Relaxed crystal structures

KLiZnO2 (I-4m2), relaxed in r2SCAN+rVV10:
{"group": "I-4m2", "cell": {"a": 3.424, "c": 11.03}, "sites": [["K", "2a", 0, 0, 0], ["Li", "2c", 0, 0.5, 0.25], ["Zn", "2d", 0, 0.5, 0.75], ["O", "4e", 0, 0, 0.3386]]}

LiB2CN (Pmma), relaxed in r2SCAN+rVV10:
{"group": "Pmma", "cell": {"a": 7.195, "b": 2.622, "c": 4.515}, "sites": [["Li", "2a", 0, 0, 0], ["B", "2e", 0.25, 0, 0.6724], ["C", "2f", 0.25, 0.5, 0.8454], ["B", "2f", 0.25, 0.5, 0.1855], ["N", "2e", 0.25, 0, 0.3446]]}

LiB2CN (Pbcm), relaxed in r2SCAN+rVV10:
{"group": "Pbcm", "cell": {"a": 5.221, "b": 4.533, "c": 7.204}, "sites": [["Li", "4c", 0.871, 0.25, 0], ["B", "4d", 0.8686, 0.9147, 0.25], ["B", "4d", 0.3817, 0.9118, 0.25], ["C", "4d", 0.8732, 0.5777, 0.25], ["N", "4d", 0.3779, 0.583, 0.25]]}

LiSrGaN2 (P21/c), relaxed in r2SCAN+rVV10:
{"group": "P2_1/c", "cell": {"a": 5.995, "b": 7.169, "c": 6.02, "beta": 89.75}, "sites": [["Sr", "4e", 0.0288, 0.1283, 0.2408], ["Ga", "4e", 0.6147, 0.1434, 0.5709], ["Li", "4e", 0.6187, 0.5909, 0.5992], ["N", "4e", 0.2867, 0.1012, 0.5742], ["N", "4e", 0.2787, 0.6406, 0.6034]]}

LiSbSCl2 (Cmcm), relaxed in r2SCAN+rVV10:
{"group": "Cmcm", "cell": {"a": 3.736, "b": 12.612, "c": 9.229}, "sites": [["Li", "4a", 0, 0, 0], ["Sb", "4c", 0, 0.3144, 0.25], ["S", "4c", 0, 0.9455, 0.25], ["Cl", "8f", 0, 0.6388, 0.0369]]}

KLiNiC2 (Cm), relaxed in r2SCAN+rVV10:
{"group": "Cm", "cell": {"a": 10.055, "b": 4.034, "c": 4.86, "beta": 85.29}, "sites": [["Ni", "2a", 0, 0, 0], ["C", "2a", -0.0033, 0, 0.3704], ["C", "2a", 0.0014, 0, 0.6322], ["K", "2a", 0.2092, 0.5, 0.258], ["Li", "2a", 0.9474, 0.5, 0.6744]]}

KLiCdO2 (P21/c), relaxed in r2SCAN+rVV10:
{"group": "P2_1/c", "cell": {"a": 6.898, "b": 6.885, "c": 6.042, "beta": 89.38}, "sites": [["K", "4e", 0.0063, 0.1266, 0.2628], ["Cd", "4e", 0.6245, 0.137, 0.6065], ["Li", "4e", 0.6719, 0.6228, 0.5785], ["O", "4e", 0.2986, 0.134, 0.5941], ["O", "4e", 0.2539, 0.6112, 0.5641]]}

K2LiOCl (P4/mmm), relaxed in r2SCAN+rVV10:
{"group": "P4/mmm", "cell": {"a": 5.334, "c": 3.645}, "sites": [["O", "1a", 0, 0, 0], ["Li", "1b", 0, 0, 0.5], ["K", "2f", 0, 0.5, 0], ["Cl", "1d", 0.5, 0.5, 0.5]]}
